Relaxed structures from a DFT study of an adlayer of CH3 on W(110)

They can include metastable forms and reference structures, such as a clean host or a free molecule. Learned potentials proposed many of the starting structures, and made any amorphous part.

A slab (C12H36W64), relaxed in rev-vdW-DF2 with the first 32 atoms held:
112
Lattice="10.9878 0 0 -3.6626 10.3594 0 0 0 22.5" pbc="T T F"
W 0 0 6
W 2.747 0 6
W 5.494 0 6
W 8.241 0 6
W -0.916 2.59 6
W 1.831 2.59 6
W 4.578 2.59 6
W 7.325 2.59 6
W -1.831 5.18 6
W 0.916 5.18 6
W 3.663 5.18 6
W 6.41 5.18 6
W -2.747 7.769 6
W 0 7.769 6
W 2.747 7.769 6
W 5.494 7.769 6
W 0.916 1.295 8.243
W 3.663 1.295 8.243
W 6.41 1.295 8.243
W 9.156 1.295 8.243
W 0 3.885 8.243
W 2.747 3.885 8.243
W 5.494 3.885 8.243
W 8.241 3.885 8.243
W -0.916 6.475 8.243
W 1.831 6.475 8.243
W 4.578 6.475 8.243
W 7.325 6.475 8.243
W -1.831 9.064 8.243
W 0.916 9.064 8.243
W 3.663 9.064 8.243
W 6.41 9.064 8.243
W 2.749 -0.001 10.483
W 5.52 0.005 10.479
W 8.226 0.008 10.485
W 10.968 0.005 10.482
W -0.914 2.587 10.465
W 1.815 2.591 10.486
W 4.594 2.583 10.503
W 7.344 2.585 10.479
W -1.805 5.184 10.479
W 0.901 5.188 10.485
W 3.643 5.184 10.482
W 6.412 5.179 10.483
W -2.731 7.762 10.504
W 0.019 7.764 10.479
W 2.749 7.766 10.465
W 5.478 7.771 10.486
W 0.951 1.352 12.631
W 8.261 3.803 12.575
W 2.752 3.934 12.619
W 4.613 6.532 12.631
W 0.936 8.983 12.575
W 6.415 9.114 12.619
W 6.363 1.268 12.742
W 5.438 3.846 12.685
W -0.962 6.447 12.742
W -1.887 9.025 12.685
W 3.636 1.238 12.756
W 9.217 1.276 12.805
W 0.028 3.886 12.823
W 7.299 6.418 12.756
W 1.892 6.456 12.805
W 3.69 9.065 12.823
C 6.915 3.038 14.333
C -0.41 8.218 14.332
H 6.03 0.495 14.63
C 4.933 0.778 14.596
C 2.247 1.306 14.61
H 7.961 3.408 14.567
H 2.883 3.991 14.648
C 4.015 3.972 14.569
H -1.296 5.676 14.63
C 8.596 5.958 14.596
C 5.91 6.486 14.61
H 0.636 8.587 14.567
H 6.545 9.17 14.648
C 7.678 9.152 14.569
H 1.131 1.48 14.681
H 4.794 6.659 14.681
H 6.942 2.106 14.92
H 6.234 3.703 14.899
H -0.384 7.286 14.921
H -1.091 8.883 14.898
C 9.454 1.186 15.018
C -0.008 3.926 15.049
C 2.129 6.366 15.018
C 3.655 9.105 15.049
H 4.256 4.872 15.139
H 8.212 5.065 15.103
H -3.069 10.052 15.139
H 0.886 10.245 15.103
H 2.418 0.401 15.208
H 2.608 2.152 15.207
H 4.277 3.111 15.19
H 6.081 5.58 15.208
H 6.27 7.331 15.207
H 7.94 8.291 15.19
H 4.828 1.591 15.33
H 8.491 6.77 15.33
H 10.435 1.47 15.416
H -0.954 3.539 15.448
H 3.111 6.649 15.416
H 2.709 8.718 15.448
H 9.214 0.215 15.457
H 8.764 1.902 15.493
H 0.781 3.292 15.485
H 0.145 4.914 15.497
H 1.889 5.394 15.457
H 1.439 7.082 15.493
H 4.444 8.472 15.485
H 3.808 10.094 15.497

A slab (C13H39W64), relaxed in rev-vdW-DF2 with the first 32 atoms held:
116
Lattice="10.9878 0 0 -3.6626 10.3594 0 0 0 22.5" pbc="T T F"
W 0 0 6
W 2.747 0 6
W 5.494 0 6
W 8.241 0 6
W -0.916 2.59 6
W 1.831 2.59 6
W 4.578 2.59 6
W 7.325 2.59 6
W -1.831 5.18 6
W 0.916 5.18 6
W 3.663 5.18 6
W 6.41 5.18 6
W -2.747 7.769 6
W 0 7.769 6
W 2.747 7.769 6
W 5.494 7.769 6
W 0.916 1.295 8.243
W 3.663 1.295 8.243
W 6.41 1.295 8.243
W 9.156 1.295 8.243
W 0 3.885 8.243
W 2.747 3.885 8.243
W 5.494 3.885 8.243
W 8.241 3.885 8.243
W -0.916 6.475 8.243
W 1.831 6.475 8.243
W 4.578 6.475 8.243
W 7.325 6.475 8.243
W -1.831 9.064 8.243
W 0.916 9.064 8.243
W 3.663 9.064 8.243
W 6.41 9.064 8.243
W 2.758 0 10.47
W 5.486 0.013 10.496
W 8.249 0.002 10.483
W -0.911 2.596 10.462
W 1.844 2.586 10.464
W 4.575 2.595 10.49
W 7.306 2.596 10.486
W 0.916 5.177 10.472
W 3.666 5.192 10.508
W 6.415 5.185 10.48
W 9.146 5.195 10.489
W 0.019 7.744 10.473
W 2.741 7.784 10.481
W 5.5 7.772 10.518
W 8.228 7.768 10.48
W -3.661 10.355 10.47
W -1.783 9.055 12.526
W 9.091 1.243 12.609
W -0.025 3.802 12.586
W 0.874 1.293 12.685
W 6.402 1.306 12.703
W 5.536 3.898 12.711
W -0.943 6.461 12.73
W 1.741 6.466 12.713
W 4.591 6.5 12.656
W 3.633 9.054 12.677
W 3.575 1.292 12.775
W 2.788 3.892 12.769
W 8.294 3.86 12.752
W 7.376 6.463 12.755
W 0.861 9.112 12.79
W 6.401 9.036 12.893
C -2.808 9.925 14.231
C 3.29 7.334 14.265
C 7.717 0.525 14.381
C 5.791 5.659 14.379
H 8.826 0.779 14.543
H 5.557 1.472 14.52
C 0.156 2.46 14.544
C 5.762 2.586 14.524
H 2.254 6.969 14.547
H -0.082 3.551 14.641
H -0.562 5.516 14.569
C 0.434 6.034 14.581
H 3.127 8.401 14.581
H 0.958 0.573 14.681
H 5.755 4.579 14.677
H 6.853 5.874 14.665
C -2.279 6.904 14.684
H -1.974 9.353 14.699
H 7.255 9.566 14.735
H 4.096 9.833 14.719
H -1.41 7.548 14.894
H 7.88 7.564 14.947
C 3.21 1.236 15.009
H 4.827 2.877 14.994
C 8.478 3.799 15.005
C 2.894 4.257 14.991
H 1.039 5.229 14.995
C 0.985 9.093 15.032
H -0.702 2.004 15.054
H 3.849 6.921 15.11
H 7.251 1.026 15.238
H 1.023 2.362 15.208
H 6.577 2.762 15.226
H 5.254 6.127 15.214
H 2.693 0.336 15.339
H 2.981 5.3 15.306
H 0.343 6.82 15.341
C 5.844 8.726 15.268
H 2.656 2.079 15.416
H 8.466 2.778 15.412
H 9.376 4.261 15.438
H 8.74 6.085 15.411
H 1.503 9.977 15.432
H 3.728 3.766 15.507
H 2.003 3.87 15.512
H 7.638 4.322 15.487
H 1.464 8.238 15.52
H 4.866 8.307 15.501
H -0.027 9.118 15.466
H 4.141 1.216 15.584
H 6.559 8.066 15.785
H 5.891 9.679 15.828

A slab (C13H39W64), relaxed in rev-vdW-DF2 with the first 32 atoms held:
116
Lattice="10.9878 0 0 -3.6626 10.3594 0 0 0 22.5" pbc="T T F"
W 0 0 6
W 2.747 0 6
W 5.494 0 6
W 8.241 0 6
W -0.916 2.59 6
W 1.831 2.59 6
W 4.578 2.59 6
W 7.325 2.59 6
W -1.831 5.18 6
W 0.916 5.18 6
W 3.663 5.18 6
W 6.41 5.18 6
W -2.747 7.769 6
W 0 7.769 6
W 2.747 7.769 6
W 5.494 7.769 6
W 0.916 1.295 8.243
W 3.663 1.295 8.243
W 6.41 1.295 8.243
W 9.156 1.295 8.243
W 0 3.885 8.243
W 2.747 3.885 8.243
W 5.494 3.885 8.243
W 8.241 3.885 8.243
W -0.916 6.475 8.243
W 1.831 6.475 8.243
W 4.578 6.475 8.243
W 7.325 6.475 8.243
W -1.831 9.064 8.243
W 0.916 9.064 8.243
W 3.663 9.064 8.243
W 6.41 9.064 8.243
W 1.828 2.602 10.449
W 10.975 0.012 10.512
W 4.57 2.599 10.456
W 7.332 2.591 10.479
W 10.068 2.589 10.483
W -1.822 5.19 10.469
W 0.922 5.188 10.467
W 3.676 5.19 10.506
W 6.407 5.18 10.48
W -2.751 7.788 10.499
W 0.003 7.763 10.533
W 2.737 7.762 10.496
W 5.491 7.781 10.487
W 1.819 10.341 10.469
W 4.6 10.348 10.489
W -0.932 10.356 10.484
W 3.596 1.266 12.585
W 6.436 1.348 12.585
W -0.005 3.881 12.577
W 7.285 6.421 12.566
W 3.618 9.079 12.604
W 0.893 1.34 12.659
W 2.795 3.818 12.731
W 5.494 3.823 12.74
W 4.568 6.458 12.705
W -1.891 8.972 12.722
W 9.028 1.272 12.839
W 8.332 3.914 12.771
W 1.838 6.405 12.754
W -0.846 6.484 12.752
W 0.965 9.214 12.82
W 6.302 9.017 12.939
C 5.912 5.62 14.32
C -2.922 10.082 14.306
H 6.949 10.244 14.43
H 1.089 0.783 14.519
C 0.305 2.666 14.503
H 6.969 5.973 14.531
C 3.696 0.066 14.619
H 2.991 0.941 14.585
H 6.423 1.48 14.594
C 5.799 2.418 14.554
H 0.262 3.786 14.592
H 6.032 4.534 14.577
H -1.757 6.514 14.615
C 3.194 6.549 14.579
H 4.133 7.147 14.612
C -1.804 7.626 14.567
C 2.452 9.326 14.611
C 0.497 6.109 14.7
H 3.489 8.94 14.745
H 4.85 2.166 15.017
H -0.583 2.327 15.028
C 3.073 3.572 14.975
C 8.492 4.227 15.02
H 1.319 5.439 14.966
H -0.373 5.523 15.033
H 8.172 7.758 14.952
C 8.719 1.07 15.069
H 1.172 2.467 15.14
H 2.555 7.215 15.149
H -0.599 9.682 15.115
H 2.463 10.28 15.137
H 3.356 5.671 15.198
H 5.396 5.982 15.219
C 5.937 8.528 15.192
H 1.834 8.659 15.233
H 4.462 0.358 15.342
H 6.371 2.972 15.307
H -1.101 7.971 15.343
H -2.646 9.665 15.285
H 8.046 0.261 15.364
H 3.041 2.554 15.389
H 9.426 3.824 15.428
H 3.998 4.011 15.372
H 8.453 5.263 15.389
H 0.549 6.99 15.36
H 8.314 1.998 15.48
H 2.248 4.1 15.481
H 6.554 7.672 15.496
H 4.924 8.278 15.531
H 9.638 0.881 15.648
H 7.71 3.727 15.611
H 6.236 9.342 15.863

A slab (C13H39W64), relaxed in rev-vdW-DF2 with the first 32 atoms held:
116
Lattice="10.9878 0 0 -3.6626 10.3594 0 0 0 22.5" pbc="T T F"
W 0 0 6
W 2.747 0 6
W 5.494 0 6
W 8.241 0 6
W -0.916 2.59 6
W 1.831 2.59 6
W 4.578 2.59 6
W 7.325 2.59 6
W -1.831 5.18 6
W 0.916 5.18 6
W 3.663 5.18 6
W 6.41 5.18 6
W -2.747 7.769 6
W 0 7.769 6
W 2.747 7.769 6
W 5.494 7.769 6
W 0.916 1.295 8.243
W 3.663 1.295 8.243
W 6.41 1.295 8.243
W 9.156 1.295 8.243
W 0 3.885 8.243
W 2.747 3.885 8.243
W 5.494 3.885 8.243
W 8.241 3.885 8.243
W -0.916 6.475 8.243
W 1.831 6.475 8.243
W 4.578 6.475 8.243
W 7.325 6.475 8.243
W -1.831 9.064 8.243
W 0.916 9.064 8.243
W 3.663 9.064 8.243
W 6.41 9.064 8.243
W 2.738 0 10.477
W 1.831 2.592 10.464
W 4.577 2.597 10.479
W 7.335 2.577 10.495
W 10.068 2.579 10.473
W -1.833 5.195 10.453
W 0.928 5.192 10.47
W 3.656 5.18 10.516
W 6.416 5.165 10.461
W -2.743 7.785 10.47
W -0.011 7.765 10.519
W 2.738 7.765 10.476
W 5.466 7.774 10.489
W -3.661 10.357 10.492
W 1.854 10.352 10.486
W 4.585 10.355 10.498
W -0.05 3.938 12.497
W 7.289 6.421 12.537
W 3.74 1.355 12.594
W 0.99 1.293 12.728
W 6.435 1.295 12.701
W 5.526 3.871 12.689
W 4.539 6.446 12.658
W -1.847 9.087 12.731
W 3.612 9.051 12.722
W 9.266 1.32 12.79
W 8.315 3.882 12.799
W -0.931 6.528 12.761
W 1.75 6.5 12.769
W 6.356 9.034 12.762
W 0.884 9.112 12.76
W 2.705 3.904 12.894
C 0.987 3.063 14.247
C 5.914 5.616 14.271
C 5.154 2.114 14.361
C 3.365 7.286 14.373
C 7.147 0.032 14.513
H 7.332 1.154 14.473
H 0.581 2.014 14.45
H 0.008 3.624 14.455
H 6.935 6.038 14.48
C 1.73 0.306 14.642
H 4.08 1.77 14.554
H 5.027 3.182 14.65
C -1.943 7.508 14.551
H -2.665 8.35 14.591
H 6.107 4.582 14.651
H -0.568 5.691 14.7
C 0.47 6.117 14.659
H 2.31 7.022 14.665
H 3.362 8.373 14.662
H -1.346 9.738 14.756
C 8.322 4.076 15.031
H 8.398 6.723 14.963
C 6.282 8.651 14.993
C 0.806 9.239 15.008
H 4.433 10.135 14.976
H 2.431 1.013 15.113
C 9.546 1.432 15.062
C 3.251 4.222 15.138
H 1.03 5.275 15.061
H 5.334 6.072 15.078
H 5.672 1.707 15.241
H 1.496 3.192 15.204
H 3.912 6.848 15.218
H 2.693 10.243 15.248
H 0.865 0.213 15.313
H 6.517 7.633 15.316
H -1.208 7.681 15.344
H 9.303 3.808 15.445
H 4.199 4.689 15.417
H 0.493 6.926 15.397
H 5.301 8.846 15.448
H 0.829 10.272 15.381
H 9.87 0.479 15.484
H -0.751 2.183 15.458
H 7.603 3.39 15.515
H 8.121 5.07 15.457
H 1.649 8.72 15.487
H -0.075 8.801 15.488
H 8.609 1.68 15.571
H 6.991 9.274 15.559
H 3.238 3.254 15.669
H 2.494 4.834 15.655

A slab (C13H39W64), relaxed in rev-vdW-DF2 with the first 32 atoms held:
116
Lattice="10.9878 0 0 -3.6626 10.3594 0 0 0 22.5" pbc="T T F"
W 0 0 6
W 2.747 0 6
W 5.494 0 6
W 8.241 0 6
W -0.916 2.59 6
W 1.831 2.59 6
W 4.578 2.59 6
W 7.325 2.59 6
W -1.831 5.18 6
W 0.916 5.18 6
W 3.663 5.18 6
W 6.41 5.18 6
W -2.747 7.769 6
W 0 7.769 6
W 2.747 7.769 6
W 5.494 7.769 6
W 0.916 1.295 8.243
W 3.663 1.295 8.243
W 6.41 1.295 8.243
W 9.156 1.295 8.243
W 0 3.885 8.243
W 2.747 3.885 8.243
W 5.494 3.885 8.243
W 8.241 3.885 8.243
W -0.916 6.475 8.243
W 1.831 6.475 8.243
W 4.578 6.475 8.243
W 7.325 6.475 8.243
W -1.831 9.064 8.243
W 0.916 9.064 8.243
W 3.663 9.064 8.243
W 6.41 9.064 8.243
W 2.743 0.002 10.492
W 8.229 0.004 10.5
W 1.835 2.578 10.456
W 4.589 2.57 10.462
W 7.351 2.581 10.463
W 10.065 2.589 10.467
W 0.911 5.182 10.466
W 3.659 5.185 10.479
W 6.409 5.197 10.471
W 9.148 5.184 10.46
W -2.748 7.771 10.471
W -0.01 7.79 10.508
W 2.743 7.761 10.508
W 5.481 7.781 10.499
W 7.319 10.35 10.518
W 1.817 10.355 10.507
W 5.557 3.811 12.518
W 0.039 3.949 12.567
W 2.788 3.921 12.648
W 7.333 6.382 12.632
W 9.155 1.379 12.696
W 1.814 6.531 12.688
W -1.874 9.039 12.749
W 0.881 9.062 12.731
W 3.634 9.072 12.699
W 6.397 9.054 12.672
W 0.928 1.326 12.764
W 6.354 1.312 12.799
W 3.642 1.389 12.773
W 8.244 3.901 12.765
W -0.917 6.452 12.751
W 4.598 6.511 12.856
C 4.322 4.559 14.17
C 5.206 9.984 14.306
C 1.443 4.479 14.38
C 2.069 8.154 14.437
H 5.247 3.938 14.457
H 8.736 0.704 14.553
H 0.381 4.149 14.557
C 7.494 5.147 14.621
H 4.602 5.632 14.551
H 2.217 7.047 14.633
H 6.737 8.111 14.6
C 7.756 8.568 14.552
C -0.588 9.305 14.552
H 4.176 9.694 14.636
H 0.386 9.862 14.598
C 8.99 2.923 14.654
H 6.92 6.11 14.673
H 9.659 2.062 14.809
H 3.077 8.481 14.766
H 1.478 5.421 14.947
H -2.635 7.734 14.921
C 6.401 1.181 15.04
C 0.644 1.335 14.993
C 3.569 1.873 14.988
H 1.992 3.751 14.99
H 3.698 4.322 15.038
C -0.71 6.324 15.008
H -1.24 10.076 14.957
H 9.627 3.704 15.092
H 6.791 4.473 15.125
H 5.828 9.653 15.148
H 4.415 2.492 15.273
H 8.132 2.794 15.322
H 8.344 5.272 15.29
C 4.737 7.05 15.336
H -0.532 8.482 15.264
H 1.435 8.46 15.279
H -3.21 9.365 15.305
H -0.244 0.807 15.363
H 6.14 2.178 15.431
H 0.597 2.339 15.44
H 2.675 2.361 15.378
H -0.751 5.311 15.428
H 0.215 6.761 15.407
H 5.658 0.485 15.454
H 1.475 0.843 15.513
H -1.513 6.854 15.54
H 4.872 8.11 15.549
H 7.34 0.944 15.554
H 3.668 0.972 15.606
H 3.809 6.732 15.842
H 5.554 6.525 15.859

A slab (C14H42W64), relaxed in rev-vdW-DF2 with the first 32 atoms held:
120
Lattice="10.9878 0 0 -3.6626 10.3594 0 0 0 22.5" pbc="T T F"
W 0 0 6
W 2.747 0 6
W 5.494 0 6
W 8.241 0 6
W -0.916 2.59 6
W 1.831 2.59 6
W 4.578 2.59 6
W 7.325 2.59 6
W -1.831 5.18 6
W 0.916 5.18 6
W 3.663 5.18 6
W 6.41 5.18 6
W -2.747 7.769 6
W 0 7.769 6
W 2.747 7.769 6
W 5.494 7.769 6
W 0.916 1.295 8.243
W 3.663 1.295 8.243
W 6.41 1.295 8.243
W 9.156 1.295 8.243
W 0 3.885 8.243
W 2.747 3.885 8.243
W 5.494 3.885 8.243
W 8.241 3.885 8.243
W -0.916 6.475 8.243
W 1.831 6.475 8.243
W 4.578 6.475 8.243
W 7.325 6.475 8.243
W -1.831 9.064 8.243
W 0.916 9.064 8.243
W 3.663 9.064 8.243
W 6.41 9.064 8.243
W 1.839 2.608 10.444
W 8.222 7.777 10.45
W 2.746 0.034 10.463
W 10.984 0.005 10.497
W 4.598 2.599 10.455
W 7.337 2.579 10.527
W 10.067 2.583 10.524
W 0.912 5.188 10.463
W 3.659 5.186 10.495
W 6.436 5.164 10.481
W 9.148 5.184 10.487
W -0.005 7.763 10.483
W 2.729 7.771 10.478
W 5.467 7.754 10.479
W 4.584 10.346 10.524
W 1.854 10.35 10.496
W -1.867 9.024 12.511
W 3.641 1.289 12.586
W 0.014 3.886 12.593
W 7.322 6.436 12.647
W 4.524 6.472 12.623
W 9.237 1.235 12.669
W 6.347 1.288 12.749
W 5.527 3.848 12.678
W 2.807 3.953 12.746
W -0.949 6.485 12.687
W 1.736 6.485 12.734
W 6.227 8.924 12.842
W 0.836 9.095 12.766
W 3.57 9.08 12.788
W 1.066 1.513 12.878
W 8.367 3.853 12.988
C 10.571 0.308 14.184
C 5.89 5.487 14.196
C 3.293 7.231 14.341
C -2.074 7.609 14.333
H 7.152 9.563 14.362
H 0.646 0.61 14.463
H 3.578 0.786 14.508
H 8.611 1.224 14.491
H 4.689 3.261 14.482
H 5.063 6.142 14.547
H 6.786 6.063 14.549
H -2.04 8.751 14.472
C 2.491 1.061 14.636
C 8.568 2.338 14.594
C 5.482 2.479 14.59
C 0.499 2.945 14.636
H -0.298 3.737 14.622
H -0.641 5.701 14.553
C 0.411 6.105 14.573
H 2.211 6.997 14.582
H 7.885 7.407 14.663
H 3.335 8.306 14.658
C 3.312 10.228 14.687
H 6.622 0.923 14.753
C 3.125 4.295 15.035
H 5.91 4.709 14.966
H 0.897 5.243 15.02
C 0.669 9.101 15.026
H 4.858 1.751 15.122
H 2.217 0.131 15.161
H 10.134 0.52 15.177
H 7.642 2.391 15.154
H 1.344 3.353 15.17
C 8.426 4.7 15.232
H 3.735 6.773 15.239
H -1.451 7.308 15.183
C 6.006 8.367 15.227
H 4.285 10.274 15.184
H 0.02 2.237 15.318
H 9.349 2.542 15.325
H 4.037 4.818 15.334
H 0.391 6.902 15.323
H 2.472 1.856 15.385
H 6.185 2.843 15.358
H -0.313 8.794 15.403
H 2.628 9.775 15.403
H 2.339 4.893 15.512
H 8.312 5.762 15.46
H 5.608 7.402 15.545
H 1.387 8.421 15.507
H 0.855 10.074 15.501
H 3.159 3.36 15.616
H 5.333 9.124 15.644
H 9.368 4.409 15.724
H 7.643 4.195 15.821
H 6.939 8.495 15.807

A slab (C14H42W64), relaxed in rev-vdW-DF2 with the first 32 atoms held:
120
Lattice="10.9878 0 0 -3.6626 10.3594 0 0 0 22.5" pbc="T T F"
W 0 0 6
W 2.747 0 6
W 5.494 0 6
W 8.241 0 6
W -0.916 2.59 6
W 1.831 2.59 6
W 4.578 2.59 6
W 7.325 2.59 6
W -1.831 5.18 6
W 0.916 5.18 6
W 3.663 5.18 6
W 6.41 5.18 6
W -2.747 7.769 6
W 0 7.769 6
W 2.747 7.769 6
W 5.494 7.769 6
W 0.916 1.295 8.243
W 3.663 1.295 8.243
W 6.41 1.295 8.243
W 9.156 1.295 8.243
W 0 3.885 8.243
W 2.747 3.885 8.243
W 5.494 3.885 8.243
W 8.241 3.885 8.243
W -0.916 6.475 8.243
W 1.831 6.475 8.243
W 4.578 6.475 8.243
W 7.325 6.475 8.243
W -1.831 9.064 8.243
W 0.916 9.064 8.243
W 3.663 9.064 8.243
W 6.41 9.064 8.243
W -0.92 2.601 10.454
W 1.849 2.6 10.477
W 4.573 2.6 10.453
W 7.343 2.6 10.476
W 0.932 5.187 10.461
W 3.617 5.186 10.515
W 6.426 5.187 10.461
W 9.111 5.186 10.515
W -0.023 7.765 10.521
W 2.742 7.773 10.492
W 5.47 7.765 10.521
W 8.236 7.773 10.492
W -3.645 10.338 10.478
W 1.849 10.337 10.478
W -0.914 10.356 10.472
W 4.58 10.356 10.472
W -0.004 3.888 12.502
W 5.487 3.888 12.501
W 3.737 1.332 12.59
W 9.23 1.332 12.59
W 0.947 1.353 12.682
W 6.44 1.353 12.683
W -0.96 6.436 12.7
W 4.534 6.436 12.7
W 1.745 6.477 12.736
W 7.238 6.477 12.736
W -1.869 9.102 12.732
W 3.625 9.103 12.734
W 0.826 9.101 12.785
W 6.32 9.102 12.785
W 2.835 3.746 13.309
W 8.328 3.745 13.305
C 0.834 3.014 14.349
C 6.333 3.018 14.346
C -2.175 7.368 14.311
C 3.319 7.367 14.311
H 4.002 1.118 14.53
H 9.488 1.115 14.529
H -0.061 3.719 14.459
H 5.435 3.722 14.454
H 1.538 1.102 14.558
H 6.998 1.101 14.567
H -0.539 5.638 14.552
H 4.956 5.639 14.554
C 0.479 6.112 14.589
C 5.974 6.114 14.59
H 2.278 7.053 14.607
H 7.773 7.052 14.608
H -2.27 8.462 14.57
H 3.228 8.461 14.571
C -2.189 10.354 14.57
C 3.302 10.35 14.573
C 3.562 2.147 14.781
C 9.049 2.145 14.779
H 1.687 3.607 14.839
H 7.186 3.619 14.831
C 0.631 9.088 15.037
C 6.126 9.091 15.038
H 1.019 5.3 15.072
H 6.514 5.303 15.075
H -1.26 10.171 15.114
H 4.235 10.183 15.114
H 0.607 2.352 15.2
H 6.11 2.37 15.209
H -1.592 7.026 15.173
H 3.901 7.023 15.174
H 2.473 10.129 15.244
H -3.024 10.15 15.24
H 0.407 6.923 15.314
H 5.901 6.927 15.314
H 4.364 2.544 15.401
H 9.851 2.539 15.401
H -0.277 8.598 15.406
H 5.218 8.601 15.408
H 2.768 1.887 15.492
H 8.252 1.887 15.486
C 3.155 4.566 15.543
C 8.651 4.564 15.541
H 1.462 8.551 15.519
H 6.959 8.555 15.519
H 0.635 10.083 15.51
H 6.13 10.086 15.511
H -1.266 4.548 15.797
H 4.226 4.554 15.798
H 2.781 5.565 15.784
H 8.282 5.566 15.781
H 2.7 3.896 16.296
H 8.192 3.896 16.294

A slab (C14H42W64), relaxed in rev-vdW-DF2 with the first 32 atoms held:
120
Lattice="10.9878 0 0 -3.6626 10.3594 0 0 0 22.5" pbc="T T F"
W 0 0 6
W 2.747 0 6
W 5.494 0 6
W 8.241 0 6
W -0.916 2.59 6
W 1.831 2.59 6
W 4.578 2.59 6
W 7.325 2.59 6
W -1.831 5.18 6
W 0.916 5.18 6
W 3.663 5.18 6
W 6.41 5.18 6
W -2.747 7.769 6
W 0 7.769 6
W 2.747 7.769 6
W 5.494 7.769 6
W 0.916 1.295 8.243
W 3.663 1.295 8.243
W 6.41 1.295 8.243
W 9.156 1.295 8.243
W 0 3.885 8.243
W 2.747 3.885 8.243
W 5.494 3.885 8.243
W 8.241 3.885 8.243
W -0.916 6.475 8.243
W 1.831 6.475 8.243
W 4.578 6.475 8.243
W 7.325 6.475 8.243
W -1.831 9.064 8.243
W 0.916 9.064 8.243
W 3.663 9.064 8.243
W 6.41 9.064 8.243
W -2.749 7.773 10.43
W 2.745 7.773 10.43
W -0.004 0.009 10.493
W 2.756 0.008 10.49
W 5.49 0.009 10.493
W 8.251 0.007 10.49
W -0.911 2.599 10.538
W 1.87 2.579 10.516
W 4.583 2.599 10.538
W 7.364 2.579 10.516
W -1.817 5.161 10.479
W 0.931 5.159 10.463
W 3.677 5.161 10.479
W 6.425 5.158 10.463
W -0.021 7.769 10.465
W 5.473 7.769 10.465
W 1.806 6.449 12.521
W 7.3 6.448 12.521
W 0.971 1.271 12.652
W 6.465 1.27 12.652
W 0.113 3.961 12.69
W 5.606 3.961 12.69
W -0.914 6.476 12.657
W 4.579 6.476 12.657
W -1.833 8.985 12.676
W 0.948 9.048 12.737
W 3.661 8.985 12.676
W 6.442 9.048 12.737
W 3.821 1.288 12.922
W 9.315 1.288 12.922
W 2.92 3.911 12.957
W 8.415 3.911 12.957
C 1.958 0.205 14.3
C 7.451 0.205 14.3
C 1.18 2.941 14.284
C 6.674 2.941 14.284
C 0.476 5.849 14.335
C 5.97 5.849 14.335
H 0.661 1.943 14.434
H 6.155 1.943 14.434
H 2.283 2.671 14.396
H 7.777 2.671 14.395
H 1.548 6.185 14.475
H 7.042 6.184 14.474
H -1.815 6.478 14.507
H 3.679 6.478 14.507
C -1.794 7.599 14.528
C 3.7 7.6 14.529
H 2.999 0.488 14.606
H 8.492 0.489 14.607
H -1.649 9.466 14.553
H 3.846 9.466 14.553
H 0.505 4.841 14.762
H 5.999 4.841 14.761
H 2.704 7.786 14.928
H 8.197 7.786 14.928
C 0.97 8.991 14.983
C 6.465 8.991 14.983
H -0.017 6.43 15.12
H 5.478 6.43 15.12
H 1.377 0.529 15.181
H 6.87 0.528 15.18
C 4.255 1.675 15.24
C 9.75 1.674 15.241
C 3.233 4.483 15.207
C 8.727 4.484 15.208
H 0.962 3.314 15.3
H 6.457 3.314 15.3
H -1.069 7.857 15.313
H 4.426 7.857 15.313
H -0.816 2.658 15.419
H 4.678 2.658 15.418
H 0.997 7.961 15.367
H 6.491 7.961 15.366
H 1.851 9.487 15.409
H 7.345 9.487 15.409
H -1.237 4.746 15.497
H 4.257 4.744 15.496
H 0.117 9.45 15.496
H 5.611 9.45 15.496
H 4.935 0.912 15.641
H 10.43 0.912 15.642
H 2.602 5.316 15.55
H 8.095 5.316 15.55
H 3.364 1.635 15.89
H 8.858 1.634 15.891
H 2.958 3.656 15.872
H 8.452 3.657 15.872
